Relaxed crystal structures

SiC (P3m1), relaxed in r2SCAN+rVV10:
{"group": "P3m1", "cell": {"a": 3.076, "c": 90.556}, "sites": [["Si", "1a", 0, 0, 0], ["Si", "1a", 0, 0, 0.0556], ["Si", "1a", 0, 0, 0.1112], ["Si", "1a", 0, 0, 0.2223], ["Si", "1a", 0, 0, 0.2778], ["Si", "1a", 0, 0, 0.3889], ["Si", "1a", 0, 0, 0.4445], ["Si", "1a", 0, 0, 0.5556], ["Si", "1a", 0, 0, 0.6667], ["Si", "1a", 0, 0, 0.7223], ["Si", "1a", 0, 0, 0.8333], ["Si", "1a", 0, 0, 0.8889], ["Si", "1b", "1/3", "2/3", 0.0278], ["Si", "1b", "1/3", "2/3", 0.1389], ["Si", "1b", "1/3", "2/3", 0.1945], ["Si", "1b", "1/3", "2/3", 0.3056], ["Si", "1b", "1/3", "2/3", 0.3612], ["Si", "1b", "1/3", "2/3", 0.4723], ["Si", "1b", "1/3", "2/3", 0.5278], ["Si", "1b", "1/3", "2/3", 0.6111], ["Si", "1b", "1/3", "2/3", 0.6945], ["Si", "1b", "1/3", "2/3", 0.7778], ["Si", "1b", "1/3", "2/3", 0.8611], ["Si", "1b", "1/3", "2/3", 0.9445], ["Si", "1c", "2/3", "1/3", 0.0834], ["Si", "1c", "2/3", "1/3", 0.1667], ["Si", "1c", "2/3", "1/3", 0.25], ["Si", "1c", "2/3", "1/3", 0.3334], ["Si", "1c", "2/3", "1/3", 0.4167], ["Si", "1c", "2/3", "1/3", 0.5], ["Si", "1c", "2/3", "1/3", 0.5833], ["Si", "1c", "2/3", "1/3", 0.6389], ["Si", "1c", "2/3", "1/3", 0.75], ["Si", "1c", "2/3", "1/3", 0.8056], ["Si", "1c", "2/3", "1/3", 0.9167], ["Si", "1c", "2/3", "1/3", 0.9723], ["C", "1a", 0, 0, 0.0208], ["C", "1a", 0, 0, 0.0764], ["C", "1a", 0, 0, 0.132], ["C", "1a", 0, 0, 0.2431], ["C", "1a", 0, 0, 0.2987], ["C", "1a", 0, 0, 0.4097], ["C", "1a", 0, 0, 0.4653], ["C", "1a", 0, 0, 0.5764], ["C", "1a", 0, 0, 0.6875], ["C", "1a", 0, 0, 0.7431], ["C", "1a", 0, 0, 0.8542], ["C", "1a", 0, 0, 0.9098], ["C", "1b", "1/3", "2/3", 0.0487], ["C", "1b", "1/3", "2/3", 0.1597], ["C", "1b", "1/3", "2/3", 0.2153], ["C", "1b", "1/3", "2/3", 0.3264], ["C", "1b", "1/3", "2/3", 0.382], ["C", "1b", "1/3", "2/3", 0.4931], ["C", "1b", "1/3", "2/3", 0.5487], ["C", "1b", "1/3", "2/3", 0.632], ["C", "1b", "1/3", "2/3", 0.7154], ["C", "1b", "1/3", "2/3", 0.7987], ["C", "1b", "1/3", "2/3", 0.882], ["C", "1b", "1/3", "2/3", 0.9654], ["C", "1c", "2/3", "1/3", 0.1043], ["C", "1c", "2/3", "1/3", 0.1876], ["C", "1c", "2/3", "1/3", 0.2709], ["C", "1c", "2/3", "1/3", 0.3543], ["C", "1c", "2/3", "1/3", 0.4376], ["C", "1c", "2/3", "1/3", 0.5209], ["C", "1c", "2/3", "1/3", 0.6042], ["C", "1c", "2/3", "1/3", 0.6598], ["C", "1c", "2/3", "1/3", 0.7708], ["C", "1c", "2/3", "1/3", 0.8264], ["C", "1c", "2/3", "1/3", 0.9375], ["C", "1c", "2/3", "1/3", 0.9931]]}

SiC (P63/mmc), relaxed in r2SCAN+rVV10:
{"group": "P6_3/mmc", "cell": {"a": 3.079, "c": 7.231}, "sites": [["Si", "2b", 0, 0, 0.25], ["C", "2c", "1/3", "2/3", 0.25]]}

Al4Si4C7 (R-3m), relaxed in r2SCAN+rVV10:
{"group": "R-3m", "cell": {"a": 3.189, "c": 55.284}, "sites": [["Al", "6c", 0, 0, 0.3152], ["Al", "6c", 0, 0, 0.1499], ["Si", "6c", 0, 0, 0.0643], ["Si", "6c", 0, 0, 0.2235], ["C", "3a", 0, 0, 0], ["C", "6c", 0, 0, 0.2799], ["C", "6c", 0, 0, 0.0986], ["C", "6c", 0, 0, 0.1899]]}

LiSiC (P-3m1), relaxed in r2SCAN+rVV10:
{"group": "P-3m1", "cell": {"a": 3.076, "c": 9.067}, "sites": [["Li", "2d", "1/3", "2/3", 0.6564], ["Si", "2c", 0, 0, 0.1323], ["C", "2d", "1/3", "2/3", 0.199]]}

SiC (P-6m2), relaxed in r2SCAN+rVV10:
{"group": "P-6m2", "cell": {"a": 3.072, "c": 20.498}, "sites": [["Si", "2g", 0, 0, 0.0583], ["C", "2h", "1/3", "2/3", 0.0895], ["Si", "2h", "1/3", "2/3", 0.1818], ["C", "2g", 0, 0, 0.2127], ["Si", "2g", 0, 0, 0.3048], ["C", "2h", "1/3", "2/3", 0.3357], ["Si", "2h", "1/3", "2/3", 0.4278], ["C", "2g", 0, 0, 0.46]]}

SiC (P-6m2), relaxed in r2SCAN+rVV10:
{"group": "P-6m2", "cell": {"a": 3.072, "c": 40.68}, "sites": [["Si", "2g", 0, 0, 0.0294], ["C", "2h", "1/3", "2/3", 0.0451], ["Si", "2h", "1/3", "2/3", 0.0916], ["C", "2g", 0, 0, 0.1072], ["Si", "2g", 0, 0, 0.1536], ["C", "2h", "1/3", "2/3", 0.1692], ["Si", "2h", "1/3", "2/3", 0.2156], ["C", "2g", 0, 0, 0.2312], ["Si", "2g", 0, 0, 0.2776], ["C", "2h", "1/3", "2/3", 0.2932], ["Si", "2h", "1/3", "2/3", 0.3397], ["C", "2g", 0, 0, 0.3553], ["Si", "2g", 0, 0, 0.4017], ["C", "2h", "1/3", "2/3", 0.4172], ["Si", "2h", "1/3", "2/3", 0.4636], ["C", "2g", 0, 0, 0.4798]]}

SiC (Amm2), relaxed in r2SCAN+rVV10:
{"group": "Amm2", "cell": {"a": 3.068, "b": 7.406, "c": 7.527}, "sites": [["Si", "2a", 0, 0, 0], ["C", "2b", 0.5, 0, 0.1476], ["Si", "4e", 0.5, 0.2016, 0.2928], ["C", "4d", 0, 0.2923, 0.365]]}

NaAlSi2C3 (P63/mmc), relaxed in r2SCAN+rVV10:
{"group": "P6_3/mmc", "cell": {"a": 3.23, "c": 17.594}, "sites": [["Na", "2a", 0, 0, 0], ["Al", "2d", "1/3", "2/3", 0.75], ["Si", "4f", "1/3", "2/3", 0.1385], ["C", "2c", "1/3", "2/3", 0.25], ["C", "4f", "1/3", "2/3", 0.6137]]}

SiC (R-3m), relaxed in r2SCAN+rVV10:
{"group": "R-3m", "cell": {"a": 3.875, "c": 16.753}, "sites": [["Si", "6c", 0, 0, 0.1445], ["C", "6c", 0, 0, 0.0365]]}

ZnSi2C4 (R-3m), relaxed in r2SCAN:
{"group": "R-3m", "cell": {"a": 3.924, "c": 31.346}, "sites": [["Zn", "3a", 0, 0, 0], ["Si", "6c", 0, 0, 0.1551], ["C", "6c", 0, 0, 0.0583], ["C", "6c", 0, 0, 0.0973]]}

LiSiC2 (P-3m1), relaxed in r2SCAN:
{"group": "P-3m1", "cell": {"a": 3.867, "c": 9.373}, "sites": [["Li", "2d", "1/3", "2/3", 0.9023], ["Si", "2d", "1/3", "2/3", 0.4592], ["C", "2d", "1/3", "2/3", 0.1324], ["C", "2d", "1/3", "2/3", 0.2644]]}

NaSiC2 (P-3m1), relaxed in r2SCAN:
{"group": "P-3m1", "cell": {"a": 4.072, "c": 9.894}, "sites": [["Na", "2d", "1/3", "2/3", 0.8877], ["Si", "2d", "1/3", "2/3", 0.4644], ["C", "2d", "1/3", "2/3", 0.1545], ["C", "2d", "1/3", "2/3", 0.2796]]}

NaLiSi2C4 (P3m1), relaxed in r2SCAN:
{"group": "P3m1", "cell": {"a": 3.987, "c": 9.62}, "sites": [["Li", "1b", "1/3", "2/3", 0.9065], ["Na", "1c", "2/3", "1/3", 0.1181], ["Si", "1b", "1/3", "2/3", 0.4666], ["Si", "1c", "2/3", "1/3", 0.5422], ["C", "1b", "1/3", "2/3", 0.1478], ["C", "1b", "1/3", "2/3", 0.2764], ["C", "1c", "2/3", "1/3", 0.8606], ["C", "1c", "2/3", "1/3", 0.7319]]}

NaLiSi2C4 (P3m1), relaxed in r2SCAN+rVV10:
{"group": "P3m1", "cell": {"a": 3.972, "c": 9.602}, "sites": [["Li", "1b", "1/3", "2/3", 0.9065], ["Na", "1c", "2/3", "1/3", 0.1186], ["Si", "1b", "1/3", "2/3", 0.4667], ["Si", "1c", "2/3", "1/3", 0.5425], ["C", "1b", "1/3", "2/3", 0.1473], ["C", "1b", "1/3", "2/3", 0.2762], ["C", "1c", "2/3", "1/3", 0.8615], ["C", "1c", "2/3", "1/3", 0.7324]]}
